Relaxed structures from a DFT study of an adlayer of atomic N on Si-terminated IrSi(011) (axes b < a < c)

They can include metastable forms and reference structures, such as a clean host or a free molecule. Learned potentials proposed many of the starting structures, and made any amorphous part.

A slab (Ir48NSi48), relaxed in rev-vdW-DF2 with the first 48 atoms held:
97
Lattice="13.176 0 0 -5.5698 11.9409 0 0 0 22.5" pbc="T T F"
Si 6.923 2.416 6
Si -0.296 2.818 6
Si 2.237 5.401 6
Si 8.194 5.803 6
Si -2.449 8.386 6
Si 3.507 8.788 6
Si 6.04 11.371 6
Si -1.179 11.774 6
Ir 0.398 0.6 6.788
Ir 4.62 2.107 6.788
Ir 8.888 3.585 6.788
Ir -0.066 5.092 6.788
Ir 4.201 6.571 6.788
Ir 8.423 8.078 6.788
Ir -0.485 9.556 6.788
Ir 3.737 11.063 6.788
Ir 6.696 0.194 7.05
Ir 10.963 1.672 7.05
Ir 2.009 3.179 7.05
Ir 6.277 4.657 7.05
Ir -2.677 6.164 7.05
Ir 1.59 7.643 7.05
Ir 5.812 9.15 7.05
Ir -3.096 10.628 7.05
Si 2.703 0.961 7.837
Si 8.66 1.364 7.837
Si 11.193 3.947 7.837
Si 3.973 4.349 7.837
Si 6.506 6.932 7.837
Si -0.713 7.334 7.837
Si 1.82 9.917 7.837
Si 7.777 10.319 7.837
Si 12.434 0.724 8.916
Si 5.215 1.126 8.916
Si 7.747 3.709 8.916
Si 0.528 4.111 8.916
Si 3.061 6.694 8.916
Si 9.018 7.096 8.916
Si -1.625 9.68 8.916
Si 4.331 10.082 8.916
Ir 10.131 0.415 9.704
Ir 1.222 1.894 9.704
Ir 5.444 3.401 9.704
Ir 9.712 4.879 9.704
Ir 0.758 6.386 9.704
Ir 5.025 7.864 9.704
Ir -3.929 9.371 9.704
Ir 0.339 10.849 9.704
Ir 7.524 1.504 9.92
Ir -1.382 2.983 9.943
Ir 2.84 4.495 9.915
Ir 7.113 5.96 9.914
Ir -1.839 7.481 9.928
Ir 2.438 8.962 9.941
Ir 6.644 10.457 9.911
Ir -2.259 11.934 9.917
Si 3.506 2.28 10.733
Si 7.33 8.235 10.743
Si 2.636 11.247 10.748
Si -4.553 11.607 10.748
Si 9.496 2.651 10.789
Si -1.18 5.269 10.752
Si 4.826 5.63 10.752
Si 0.145 8.62 10.756
Si 6.11 2.539 11.835
Si 5.255 11.456 11.828
Si 0.103 2.142 11.88
Si 8.632 5.128 11.888
Si 1.463 5.489 11.887
Si 3.927 8.08 11.881
Si -3.216 8.476 11.893
Si -0.76 11.097 11.881
Ir 6.875 0.319 12.621
Ir 10.97 1.82 12.636
Ir 2.172 3.271 12.591
Ir 6.322 4.841 12.61
Ir -2.516 6.261 12.63
Ir 1.623 7.812 12.619
Ir 5.974 9.241 12.568
Ir -3.07 10.822 12.602
Ir 4.206 1.352 12.781
Ir -0.487 4.327 12.793
Ir 3.711 5.859 12.821
Ir 8.014 7.321 12.81
Ir -0.974 8.87 12.818
Ir 3.332 10.284 12.781
Ir 7.495 11.841 12.81
Ir 8.354 2.874 12.862
Si 1.865 1.067 13.423
Si 4.433 3.623 13.431
Si 10.355 4.031 13.45
Si -0.26 6.605 13.42
Si 5.684 7.032 13.433
Si 8.227 9.603 13.41
Si 1.021 10.01 13.419
Si 9.478 0.399 13.807
N 7.965 1.257 14.027

A slab (Ir48NSi48), relaxed in rev-vdW-DF2 with the first 48 atoms held:
97
Lattice="13.176 0 0 -5.5698 11.9409 0 0 0 22.5" pbc="T T F"
Si 6.923 2.416 6
Si -0.296 2.818 6
Si 2.237 5.401 6
Si 8.194 5.803 6
Si -2.449 8.386 6
Si 3.507 8.788 6
Si 6.04 11.371 6
Si -1.179 11.774 6
Ir 0.398 0.6 6.788
Ir 4.62 2.107 6.788
Ir 8.888 3.585 6.788
Ir -0.066 5.092 6.788
Ir 4.201 6.571 6.788
Ir 8.423 8.078 6.788
Ir -0.485 9.556 6.788
Ir 3.737 11.063 6.788
Ir 6.696 0.194 7.05
Ir 10.963 1.672 7.05
Ir 2.009 3.179 7.05
Ir 6.277 4.657 7.05
Ir -2.677 6.164 7.05
Ir 1.59 7.643 7.05
Ir 5.812 9.15 7.05
Ir -3.096 10.628 7.05
Si 2.703 0.961 7.837
Si 8.66 1.364 7.837
Si 11.193 3.947 7.837
Si 3.973 4.349 7.837
Si 6.506 6.932 7.837
Si -0.713 7.334 7.837
Si 1.82 9.917 7.837
Si 7.777 10.319 7.837
Si 12.434 0.724 8.916
Si 5.215 1.126 8.916
Si 7.747 3.709 8.916
Si 0.528 4.111 8.916
Si 3.061 6.694 8.916
Si 9.018 7.096 8.916
Si -1.625 9.68 8.916
Si 4.331 10.082 8.916
Ir 10.131 0.415 9.704
Ir 1.222 1.894 9.704
Ir 5.444 3.401 9.704
Ir 9.712 4.879 9.704
Ir 0.758 6.386 9.704
Ir 5.025 7.864 9.704
Ir -3.929 9.371 9.704
Ir 0.339 10.849 9.704
Ir 7.509 1.492 9.885
Ir 11.789 2.97 9.908
Ir 2.835 4.472 9.903
Ir 7.109 5.952 9.904
Ir 2.429 8.932 9.893
Ir 6.642 10.458 9.919
Ir -2.252 11.915 9.867
Ir -1.828 7.502 9.965
Si 3.518 2.228 10.698
Si 9.49 2.641 10.72
Si -1.175 5.246 10.72
Si 4.816 5.621 10.716
Si 7.308 8.232 10.732
Si 2.605 11.209 10.686
Si -4.525 11.597 10.718
Si 0.114 8.717 10.752
Si 1.407 5.386 11.846
Si 3.893 8.042 11.845
Si -3.314 8.421 11.848
Si 0.048 2.087 11.856
Si 6.082 2.44 11.857
Si 8.551 5.077 11.872
Si 5.233 11.414 11.87
Ir 6.741 0.181 12.433
Ir 2.13 3.207 12.51
Ir -2.582 6.163 12.537
Ir 1.549 7.72 12.464
Ir 10.916 1.794 12.556
Ir 6.256 4.796 12.564
Ir 5.93 9.191 12.571
Ir 3.3 10.233 12.738
Ir -3.101 10.712 12.652
Ir 4.151 1.354 12.843
Ir 8.314 2.821 12.76
Ir -0.531 4.264 12.773
Ir 3.648 5.809 12.759
Ir 7.966 7.277 12.793
Ir -1.125 8.668 12.767
Ir 7.468 11.772 12.756
Si -0.848 11.098 13.332
Si 8.978 0.576 13.358
Si 1.796 1.022 13.371
Si 4.371 3.607 13.414
Si 10.293 3.982 13.403
Si -0.289 6.521 13.423
Si 5.617 6.981 13.408
Si 8.17 9.549 13.441
Si 1.194 9.761 13.573
N -0.318 9.835 14.412

A slab (Ir48NSi48), relaxed in rev-vdW-DF2 with the first 48 atoms held:
97
Lattice="13.176 0 0 -5.5698 11.9409 0 0 0 22.5" pbc="T T F"
Si 6.923 2.416 6
Si -0.296 2.818 6
Si 2.237 5.401 6
Si 8.194 5.803 6
Si -2.449 8.386 6
Si 3.507 8.788 6
Si 6.04 11.371 6
Si -1.179 11.774 6
Ir 0.398 0.6 6.788
Ir 4.62 2.107 6.788
Ir 8.888 3.585 6.788
Ir -0.066 5.092 6.788
Ir 4.201 6.571 6.788
Ir 8.423 8.078 6.788
Ir -0.485 9.556 6.788
Ir 3.737 11.063 6.788
Ir 6.696 0.194 7.05
Ir 10.963 1.672 7.05
Ir 2.009 3.179 7.05
Ir 6.277 4.657 7.05
Ir -2.677 6.164 7.05
Ir 1.59 7.643 7.05
Ir 5.812 9.15 7.05
Ir -3.096 10.628 7.05
Si 2.703 0.961 7.837
Si 8.66 1.364 7.837
Si 11.193 3.947 7.837
Si 3.973 4.349 7.837
Si 6.506 6.932 7.837
Si -0.713 7.334 7.837
Si 1.82 9.917 7.837
Si 7.777 10.319 7.837
Si 12.434 0.724 8.916
Si 5.215 1.126 8.916
Si 7.747 3.709 8.916
Si 0.528 4.111 8.916
Si 3.061 6.694 8.916
Si 9.018 7.096 8.916
Si -1.625 9.68 8.916
Si 4.331 10.082 8.916
Ir 10.131 0.415 9.704
Ir 1.222 1.894 9.704
Ir 5.444 3.401 9.704
Ir 9.712 4.879 9.704
Ir 0.758 6.386 9.704
Ir 5.025 7.864 9.704
Ir -3.929 9.371 9.704
Ir 0.339 10.849 9.704
Ir 7.524 1.494 9.938
Ir -1.373 2.993 9.923
Ir 2.836 4.485 9.923
Ir 7.124 5.97 9.912
Ir -1.862 7.456 9.912
Ir 2.438 8.956 9.899
Ir 6.638 10.459 9.915
Ir -2.254 11.939 9.91
Si 0.113 8.646 10.643
Si 4.833 5.637 10.718
Si -4.561 11.618 10.728
Si 3.515 2.271 10.756
Si 9.516 2.651 10.754
Si -1.189 5.252 10.814
Si 7.305 8.247 10.75
Si 2.603 11.234 10.776
Si 3.93 8.124 11.84
Si 0.116 2.183 11.895
Si 6.165 2.467 11.899
Si 8.639 5.145 11.894
Si 1.434 5.47 11.889
Si -3.262 8.444 11.863
Si -0.724 11.101 11.887
Si 5.257 11.472 11.89
Ir 1.608 7.84 12.384
Ir -3.066 10.793 12.531
Ir 11.005 1.873 12.629
Ir 2.178 3.28 12.625
Ir 6.307 4.83 12.562
Ir 5.963 9.256 12.611
Ir 6.836 0.267 12.716
Ir -2.501 6.276 12.682
Ir -1.01 8.84 12.706
Ir 4.211 1.34 12.817
Ir 8.397 2.893 12.813
Ir 3.693 5.863 12.757
Ir 7.992 7.321 12.817
Ir 3.3 10.289 12.814
Ir 7.505 11.846 12.796
Ir -0.443 4.37 12.917
Si 9.118 0.641 13.422
Si 1.873 1.049 13.401
Si 4.438 3.632 13.406
Si 5.653 7.027 13.401
Si 8.224 9.612 13.41
Si 10.359 4.058 13.452
Si -0.279 6.662 13.591
Si 0.979 9.906 13.594
N 0.456 8.18 14.228

A slab (Ir48N4Si48), relaxed in rev-vdW-DF2 with the first 48 atoms held:
100
Lattice="13.176 0 0 -5.5698 11.9409 0 0 0 22.5" pbc="T T F"
Si 6.923 2.416 6
Si -0.296 2.818 6
Si 2.237 5.401 6
Si 8.194 5.803 6
Si -2.449 8.386 6
Si 3.507 8.788 6
Si 6.04 11.371 6
Si -1.179 11.774 6
Ir 0.398 0.6 6.788
Ir 4.62 2.107 6.788
Ir 8.888 3.585 6.788
Ir -0.066 5.092 6.788
Ir 4.201 6.571 6.788
Ir 8.423 8.078 6.788
Ir -0.485 9.556 6.788
Ir 3.737 11.063 6.788
Ir 6.696 0.194 7.05
Ir 10.963 1.672 7.05
Ir 2.009 3.179 7.05
Ir 6.277 4.657 7.05
Ir -2.677 6.164 7.05
Ir 1.59 7.643 7.05
Ir 5.812 9.15 7.05
Ir -3.096 10.628 7.05
Si 2.703 0.961 7.837
Si 8.66 1.364 7.837
Si 11.193 3.947 7.837
Si 3.973 4.349 7.837
Si 6.506 6.932 7.837
Si -0.713 7.334 7.837
Si 1.82 9.917 7.837
Si 7.777 10.319 7.837
Si 12.434 0.724 8.916
Si 5.215 1.126 8.916
Si 7.747 3.709 8.916
Si 0.528 4.111 8.916
Si 3.061 6.694 8.916
Si 9.018 7.096 8.916
Si -1.625 9.68 8.916
Si 4.331 10.082 8.916
Ir 10.131 0.415 9.704
Ir 1.222 1.894 9.704
Ir 5.444 3.401 9.704
Ir 9.712 4.879 9.704
Ir 0.758 6.386 9.704
Ir 5.025 7.864 9.704
Ir -3.929 9.371 9.704
Ir 0.339 10.849 9.704
Ir 7.528 1.531 9.88
Ir 11.785 2.953 9.928
Ir 7.117 5.93 9.944
Ir 2.445 8.908 9.902
Ir 6.621 10.464 9.868
Ir -2.275 11.901 9.944
Ir 2.858 4.529 9.959
Ir -1.829 7.509 9.956
Si 2.617 11.242 10.53
Si 7.288 8.26 10.565
Si 3.499 2.272 10.676
Si 9.515 2.596 10.744
Si -1.177 5.255 10.678
Si -4.561 11.564 10.741
Si 4.786 5.73 10.831
Si 0.213 8.561 10.802
Si 6.02 2.432 11.848
Si 8.479 4.897 11.828
Si 5.122 11.327 11.841
Si -0.025 1.976 11.882
Si 1.305 5.431 11.872
Si -3.347 8.351 11.867
Si -0.896 10.888 11.908
Ir 6.685 0.172 12.241
Ir 5.876 9.107 12.317
Ir 2.032 3.109 12.467
Ir -2.642 6.08 12.458
Ir 7.87 7.092 12.491
Ir 3.146 10.095 12.483
Ir 10.838 1.665 12.625
Ir 6.146 4.716 12.618
Ir -3.206 10.627 12.646
Ir 4.085 1.206 12.69
Ir -0.603 4.168 12.688
Ir 7.376 11.682 12.748
Ir 8.261 2.705 12.755
Ir 3.471 5.62 12.812
Ir -1.092 8.658 12.763
Ir 1.443 7.713 12.865
Si 3.88 7.958 13.02
Si 1.748 0.93 13.381
Si 4.294 3.442 13.44
Si 10.235 3.892 13.403
Si 8.876 0.436 13.511
Si -0.478 6.357 13.522
Si 8.004 9.438 13.482
Si 6.019 6.683 13.979
Si 1.347 10.596 13.975
N 0.476 9.091 14.058
N 7.076 8.113 14.232
N 4.345 6.894 14.322
N 2.961 11.003 14.572

A slab (Ir48N4Si48), relaxed in rev-vdW-DF2 with the first 48 atoms held:
100
Lattice="13.176 0 0 -5.5698 11.9409 0 0 0 22.5" pbc="T T F"
Si 6.923 2.416 6
Si -0.296 2.818 6
Si 2.237 5.401 6
Si 8.194 5.803 6
Si -2.449 8.386 6
Si 3.507 8.788 6
Si 6.04 11.371 6
Si -1.179 11.774 6
Ir 0.398 0.6 6.788
Ir 4.62 2.107 6.788
Ir 8.888 3.585 6.788
Ir -0.066 5.092 6.788
Ir 4.201 6.571 6.788
Ir 8.423 8.078 6.788
Ir -0.485 9.556 6.788
Ir 3.737 11.063 6.788
Ir 6.696 0.194 7.05
Ir 10.963 1.672 7.05
Ir 2.009 3.179 7.05
Ir 6.277 4.657 7.05
Ir -2.677 6.164 7.05
Ir 1.59 7.643 7.05
Ir 5.812 9.15 7.05
Ir -3.096 10.628 7.05
Si 2.703 0.961 7.837
Si 8.66 1.364 7.837
Si 11.193 3.947 7.837
Si 3.973 4.349 7.837
Si 6.506 6.932 7.837
Si -0.713 7.334 7.837
Si 1.82 9.917 7.837
Si 7.777 10.319 7.837
Si 12.434 0.724 8.916
Si 5.215 1.126 8.916
Si 7.747 3.709 8.916
Si 0.528 4.111 8.916
Si 3.061 6.694 8.916
Si 9.018 7.096 8.916
Si -1.625 9.68 8.916
Si 4.331 10.082 8.916
Ir 10.131 0.415 9.704
Ir 1.222 1.894 9.704
Ir 5.444 3.401 9.704
Ir 9.712 4.879 9.704
Ir 0.758 6.386 9.704
Ir 5.025 7.864 9.704
Ir -3.929 9.371 9.704
Ir 0.339 10.849 9.704
Ir 6.621 10.484 9.841
Ir 7.542 1.526 9.943
Ir 7.12 5.922 9.946
Ir -1.84 7.516 9.89
Ir 2.428 8.922 9.876
Ir -2.288 11.907 9.946
Ir 11.802 2.942 9.959
Ir 2.862 4.526 9.958
Si 7.271 8.28 10.538
Si -1.183 5.292 10.568
Si 3.514 2.266 10.688
Si 2.62 11.202 10.664
Si 9.556 2.563 10.813
Si 4.79 5.732 10.832
Si 0.177 8.577 10.763
Si -4.57 11.546 10.779
Si -0.032 1.947 11.871
Si 6.055 2.391 11.872
Si 8.525 4.859 11.86
Si 1.31 5.393 11.859
Si -3.397 8.42 11.857
Si -0.954 10.954 11.886
Si 5.111 11.456 11.883
Ir -2.677 6.161 12.247
Ir 5.781 9.185 12.232
Ir 2.044 3.102 12.442
Ir 7.829 7.087 12.428
Ir 6.712 0.135 12.456
Ir -0.634 4.139 12.501
Ir 6.174 4.71 12.595
Ir 4.086 1.216 12.725
Ir 1.478 7.638 12.732
Ir -1.135 8.695 12.748
Ir 3.179 10.204 12.744
Ir -3.265 10.643 12.711
Ir 8.306 2.687 12.808
Ir 3.499 5.612 12.818
Ir 7.344 11.72 12.795
Ir 10.848 1.781 12.863
Si 3.872 7.998 13.056
Si 1.743 0.951 13.419
Si 4.322 3.457 13.429
Si 0.823 9.893 13.364
Si -0.499 6.455 13.532
Si 7.851 9.366 13.496
Si 8.892 0.421 13.555
Si 10.734 4.662 14.002
Si 6.1 6.673 14.005
N 9.927 3.124 14.078
N 4.417 6.899 14.287
N 7.349 7.891 14.369
N -0.804 5.048 14.553

A slab (Ir48N8Si48), relaxed in rev-vdW-DF2 with the first 48 atoms held:
104
Lattice="13.176 0 0 -5.5698 11.9409 0 0 0 22.5" pbc="T T F"
Si 6.923 2.416 6
Si -0.296 2.818 6
Si 2.237 5.401 6
Si 8.194 5.803 6
Si -2.449 8.386 6
Si 3.507 8.788 6
Si 6.04 11.371 6
Si -1.179 11.774 6
Ir 0.398 0.6 6.788
Ir 4.62 2.107 6.788
Ir 8.888 3.585 6.788
Ir -0.066 5.092 6.788
Ir 4.201 6.571 6.788
Ir 8.423 8.078 6.788
Ir -0.485 9.556 6.788
Ir 3.737 11.063 6.788
Ir 6.696 0.194 7.05
Ir 10.963 1.672 7.05
Ir 2.009 3.179 7.05
Ir 6.277 4.657 7.05
Ir -2.677 6.164 7.05
Ir 1.59 7.643 7.05
Ir 5.812 9.15 7.05
Ir -3.096 10.628 7.05
Si 2.703 0.961 7.837
Si 8.66 1.364 7.837
Si 11.193 3.947 7.837
Si 3.973 4.349 7.837
Si 6.506 6.932 7.837
Si -0.713 7.334 7.837
Si 1.82 9.917 7.837
Si 7.777 10.319 7.837
Si 12.434 0.724 8.916
Si 5.215 1.126 8.916
Si 7.747 3.709 8.916
Si 0.528 4.111 8.916
Si 3.061 6.694 8.916
Si 9.018 7.096 8.916
Si -1.625 9.68 8.916
Si 4.331 10.082 8.916
Ir 10.131 0.415 9.704
Ir 1.222 1.894 9.704
Ir 5.444 3.401 9.704
Ir 9.712 4.879 9.704
Ir 0.758 6.386 9.704
Ir 5.025 7.864 9.704
Ir -3.929 9.371 9.704
Ir 0.339 10.849 9.704
Ir 7.545 1.557 9.94
Ir 11.803 2.915 9.868
Ir 7.101 5.903 9.942
Ir -1.828 7.527 9.94
Ir 2.431 8.885 9.868
Ir -2.273 11.873 9.941
Ir 2.837 4.526 9.951
Ir 6.64 10.496 9.951
Si -1.188 5.26 10.523
Si 2.615 11.231 10.523
Si 3.475 2.279 10.561
Si 7.278 8.25 10.561
Si 9.627 2.52 10.845
Si 4.782 5.716 10.826
Si 0.254 8.491 10.845
Si -4.591 11.686 10.826
Si 5.957 2.33 11.841
Si 1.206 5.302 11.843
Si -3.415 8.301 11.84
Si 5.009 11.272 11.843
Si 8.44 4.784 11.852
Si -0.932 10.754 11.853
Ir 6.645 0.053 12.236
Ir -2.728 6.024 12.237
Ir 1.973 2.992 12.314
Ir 5.775 8.963 12.314
Ir 4.008 1.057 12.482
Ir -0.738 3.987 12.45
Ir 7.811 7.029 12.482
Ir 3.066 9.958 12.45
Ir 6.078 4.611 12.61
Ir -3.295 10.581 12.61
Ir 8.207 2.591 12.717
Ir -1.165 8.561 12.717
Ir 3.386 5.538 12.753
Ir 7.189 11.509 12.753
Ir 10.694 1.549 12.947
Ir 1.321 7.52 12.947
Si -0.032 1.885 13.117
Si 3.772 7.855 13.115
Si 4.148 3.381 13.477
Si 7.952 9.35 13.476
Si 8.722 0.222 13.571
Si -0.651 6.191 13.572
Si 10.61 4.424 13.94
Si 1.237 10.395 13.94
Si 2.104 0.612 13.959
Si 5.907 6.582 13.96
N 9.676 2.966 14.114
N 0.304 8.937 14.114
N 3.081 2.124 14.151
N 6.883 8.095 14.15
N 0.439 0.788 14.378
N 4.241 6.758 14.377
N -0.978 4.815 14.612
N 2.825 10.786 14.611

A slab (Ir48N8Si48), relaxed in rev-vdW-DF2 with the first 48 atoms held:
104
Lattice="13.176 0 0 -5.5698 11.9409 0 0 0 22.5" pbc="T T F"
Si 6.923 2.416 6
Si -0.296 2.818 6
Si 2.237 5.401 6
Si 8.194 5.803 6
Si -2.449 8.386 6
Si 3.507 8.788 6
Si 6.04 11.371 6
Si -1.179 11.774 6
Ir 0.398 0.6 6.788
Ir 4.62 2.107 6.788
Ir 8.888 3.585 6.788
Ir -0.066 5.092 6.788
Ir 4.201 6.571 6.788
Ir 8.423 8.078 6.788
Ir -0.485 9.556 6.788
Ir 3.737 11.063 6.788
Ir 6.696 0.194 7.05
Ir 10.963 1.672 7.05
Ir 2.009 3.179 7.05
Ir 6.277 4.657 7.05
Ir -2.677 6.164 7.05
Ir 1.59 7.643 7.05
Ir 5.812 9.15 7.05
Ir -3.096 10.628 7.05
Si 2.703 0.961 7.837
Si 8.66 1.364 7.837
Si 11.193 3.947 7.837
Si 3.973 4.349 7.837
Si 6.506 6.932 7.837
Si -0.713 7.334 7.837
Si 1.82 9.917 7.837
Si 7.777 10.319 7.837
Si 12.434 0.724 8.916
Si 5.215 1.126 8.916
Si 7.747 3.709 8.916
Si 0.528 4.111 8.916
Si 3.061 6.694 8.916
Si 9.018 7.096 8.916
Si -1.625 9.68 8.916
Si 4.331 10.082 8.916
Ir 10.131 0.415 9.704
Ir 1.222 1.894 9.704
Ir 5.444 3.401 9.704
Ir 9.712 4.879 9.704
Ir 0.758 6.386 9.704
Ir 5.025 7.864 9.704
Ir -3.929 9.371 9.704
Ir 0.339 10.849 9.704
Ir 7.539 1.552 9.944
Ir 11.765 2.921 9.934
Ir -1.831 7.539 9.948
Ir 2.438 8.908 9.9
Ir 6.649 10.508 9.908
Ir -2.282 11.894 9.945
Ir 2.86 4.521 9.96
Ir 7.112 5.915 9.953
Si -1.195 5.28 10.57
Si 7.274 8.264 10.554
Si 2.6 11.251 10.552
Si 3.514 2.247 10.709
Si 9.566 2.555 10.806
Si 4.768 5.73 10.838
Si 0.227 8.536 10.832
Si -4.494 11.508 10.814
Si -0.114 1.855 11.668
Si 6.005 2.386 11.883
Si 8.482 4.798 11.866
Si 1.23 5.376 11.874
Si -3.455 8.396 11.857
Si -0.928 10.857 11.866
Si 5.002 11.445 11.883
Ir 5.757 9.132 12.223
Ir 6.618 0.138 12.285
Ir -2.709 6.093 12.274
Ir 1.942 3.109 12.399
Ir -0.751 4.011 12.492
Ir 7.809 7.042 12.455
Ir 3.059 10.076 12.512
Ir 6.11 4.672 12.599
Ir -1.206 8.656 12.717
Ir 7.199 11.648 12.712
Ir 3.932 1.134 12.795
Ir 8.366 2.588 12.788
Ir 3.419 5.589 12.811
Ir 1.311 7.615 12.925
Ir -3.262 10.671 12.858
Si 3.81 7.934 12.964
Si 4.209 3.41 13.435
Si 7.82 9.343 13.507
Ir 10.838 1.478 13.568
Si -0.635 6.301 13.586
Si 8.724 0.281 13.691
N 2.377 0.427 13.889
Si 1.023 1.555 13.893
Si 10.629 4.533 14.002
Si 6.024 6.669 13.988
Si 1.192 10.455 13.972
N 0.257 9 14.134
N 9.742 3.057 14.244
N 4.338 6.897 14.26
N 12.594 0.997 14.373
N 7.271 7.883 14.37
N -0.902 4.876 14.574
N 2.758 10.837 14.684

A slab (Ir48N8Si48), relaxed in rev-vdW-DF2 with the first 48 atoms held:
104
Lattice="13.176 0 0 -5.5698 11.9409 0 0 0 22.5" pbc="T T F"
Si 6.923 2.416 6
Si -0.296 2.818 6
Si 2.237 5.401 6
Si 8.194 5.803 6
Si -2.449 8.386 6
Si 3.507 8.788 6
Si 6.04 11.371 6
Si -1.179 11.774 6
Ir 0.398 0.6 6.788
Ir 4.62 2.107 6.788
Ir 8.888 3.585 6.788
Ir -0.066 5.092 6.788
Ir 4.201 6.571 6.788
Ir 8.423 8.078 6.788
Ir -0.485 9.556 6.788
Ir 3.737 11.063 6.788
Ir 6.696 0.194 7.05
Ir 10.963 1.672 7.05
Ir 2.009 3.179 7.05
Ir 6.277 4.657 7.05
Ir -2.677 6.164 7.05
Ir 1.59 7.643 7.05
Ir 5.812 9.15 7.05
Ir -3.096 10.628 7.05
Si 2.703 0.961 7.837
Si 8.66 1.364 7.837
Si 11.193 3.947 7.837
Si 3.973 4.349 7.837
Si 6.506 6.932 7.837
Si -0.713 7.334 7.837
Si 1.82 9.917 7.837
Si 7.777 10.319 7.837
Si 12.434 0.724 8.916
Si 5.215 1.126 8.916
Si 7.747 3.709 8.916
Si 0.528 4.111 8.916
Si 3.061 6.694 8.916
Si 9.018 7.096 8.916
Si -1.625 9.68 8.916
Si 4.331 10.082 8.916
Ir 10.131 0.415 9.704
Ir 1.222 1.894 9.704
Ir 5.444 3.401 9.704
Ir 9.712 4.879 9.704
Ir 0.758 6.386 9.704
Ir 5.025 7.864 9.704
Ir -3.929 9.371 9.704
Ir 0.339 10.849 9.704
Ir 11.796 2.917 9.846
Ir 7.51 1.517 9.885
Ir 7.096 5.908 9.929
Ir 2.42 8.875 9.877
Ir 6.643 10.47 9.947
Ir -2.269 11.868 9.926
Ir 2.831 4.515 9.971
Ir -1.855 7.467 9.951
Si 2.608 11.217 10.507
Si 3.461 2.276 10.571
Si -1.178 5.211 10.633
Si 7.292 8.233 10.563
Si 9.522 2.621 10.655
Si 4.79 5.707 10.814
Si 0.195 8.528 10.809
Si -4.577 11.682 10.787
Si 5.937 2.339 11.839
Si 8.416 4.829 11.794
Si 1.259 5.301 11.791
Si -3.412 8.247 11.823
Si 5.059 11.101 11.783
Si -0.917 10.725 11.853
Ir 6.635 0.074 12.204
Ir 5.78 8.897 12.334
Ir 10.714 1.4 12.426
Ir 1.929 2.872 12.396
Ir 3.073 9.957 12.43
Ir 4.006 1.039 12.473
Ir -2.689 5.885 12.48
Ir 7.817 7.018 12.491
Ir -3.281 10.56 12.549
Ir 8.235 2.609 12.647
Ir -0.579 4.13 12.632
Ir 6.083 4.599 12.614
Ir 3.405 5.529 12.733
Ir -1.147 8.536 12.745
Ir 7.243 11.483 12.703
Ir 1.405 7.564 12.875
Si 3.789 7.845 13.169
Si 8.76 0.317 13.462
Si -0.263 1.945 13.481
Si 4.139 3.364 13.467
Si 10.107 3.755 13.543
Si 7.984 9.347 13.49
Si 1.99 0.672 13.786
Si -0.267 6.114 13.785
Si 1.28 10.468 13.934
Si 5.917 6.58 13.966
N -1.771 6.942 13.99
N 11.388 2.686 14.075
N 0.403 8.966 14.056
N 3.094 2.091 14.163
N 6.892 8.107 14.165
N 0.389 0.683 14.444
N 4.253 6.722 14.411
N 2.885 10.9 14.547

A slab (Ir48N12Si48), relaxed in rev-vdW-DF2 with the first 48 atoms held:
108
Lattice="13.176 0 0 -5.5698 11.9409 0 0 0 22.5" pbc="T T F"
Si 6.923 2.416 6
Si -0.296 2.818 6
Si 2.237 5.401 6
Si 8.194 5.803 6
Si -2.449 8.386 6
Si 3.507 8.788 6
Si 6.04 11.371 6
Si -1.179 11.774 6
Ir 0.398 0.6 6.788
Ir 4.62 2.107 6.788
Ir 8.888 3.585 6.788
Ir -0.066 5.092 6.788
Ir 4.201 6.571 6.788
Ir 8.423 8.078 6.788
Ir -0.485 9.556 6.788
Ir 3.737 11.063 6.788
Ir 6.696 0.194 7.05
Ir 10.963 1.672 7.05
Ir 2.009 3.179 7.05
Ir 6.277 4.657 7.05
Ir -2.677 6.164 7.05
Ir 1.59 7.643 7.05
Ir 5.812 9.15 7.05
Ir -3.096 10.628 7.05
Si 2.703 0.961 7.837
Si 8.66 1.364 7.837
Si 11.193 3.947 7.837
Si 3.973 4.349 7.837
Si 6.506 6.932 7.837
Si -0.713 7.334 7.837
Si 1.82 9.917 7.837
Si 7.777 10.319 7.837
Si 12.434 0.724 8.916
Si 5.215 1.126 8.916
Si 7.747 3.709 8.916
Si 0.528 4.111 8.916
Si 3.061 6.694 8.916
Si 9.018 7.096 8.916
Si -1.625 9.68 8.916
Si 4.331 10.082 8.916
Ir 10.131 0.415 9.704
Ir 1.222 1.894 9.704
Ir 5.444 3.401 9.704
Ir 9.712 4.879 9.704
Ir 0.758 6.386 9.704
Ir 5.025 7.864 9.704
Ir -3.929 9.371 9.704
Ir 0.339 10.849 9.704
Ir 7.504 1.505 9.886
Ir 11.784 2.899 9.92
Ir 2.805 4.506 9.873
Ir -1.86 7.508 9.879
Ir 2.42 8.886 9.884
Ir 6.62 10.447 9.901
Ir 7.094 5.917 9.976
Ir -2.281 11.888 10.009
Si 3.474 2.326 10.587
Si 2.593 11.22 10.566
Si 9.486 2.649 10.651
Si -1.109 5.289 10.659
Si 7.343 8.243 10.682
Si 4.698 5.755 10.759
Si 0.221 8.468 10.831
Si -4.535 11.478 10.837
Si -0.098 1.706 11.812
Si 5.915 2.287 11.824
Si -0.948 10.88 11.838
Si 4.97 11.155 11.768
Si 8.467 4.805 11.866
Ir 1.754 3.078 12.185
Ir -2.798 6.146 12.194
Ir 6.709 0.093 12.301
Ir 5.682 9.001 12.305
Ir 10.717 1.451 12.362
Ir 6.004 4.563 12.359
Ir 3.973 1.131 12.501
Ir -1.03 3.834 12.49
Ir 3.041 9.924 12.482
Ir 8.214 2.625 12.586
Ir 3.242 5.418 12.65
Ir 7.561 6.887 12.591
Ir -1.18 8.77 12.684
Ir -3.268 10.625 12.808
Ir 7.296 11.511 12.756
Si 3.778 7.728 12.935
Si -3.555 8.21 12.858
Ir 1.238 7.599 12.98
Si 0.902 5.134 13.05
Si 8.734 0.247 13.841
N 6.581 9.841 13.833
Si 2.084 1.588 13.887
Si 4.242 3.608 13.917
N 1.292 0.029 13.996
Si -1.499 5.664 14.012
Si 1.202 10.38 13.951
Si 9.994 2.942 14.124
N 0.172 8.982 14.114
N 0.164 6.186 14.219
N 4.161 6.701 14.247
N -3.882 9.085 14.327
Si 5.749 6.056 14.355
Si 7.638 8.605 14.361
N 10.065 1.208 14.485
N 3.673 2.065 14.503
N 11.27 4.048 14.527
N 5.671 4.337 14.593
N 2.754 10.709 14.68
N 7.104 7.036 14.767
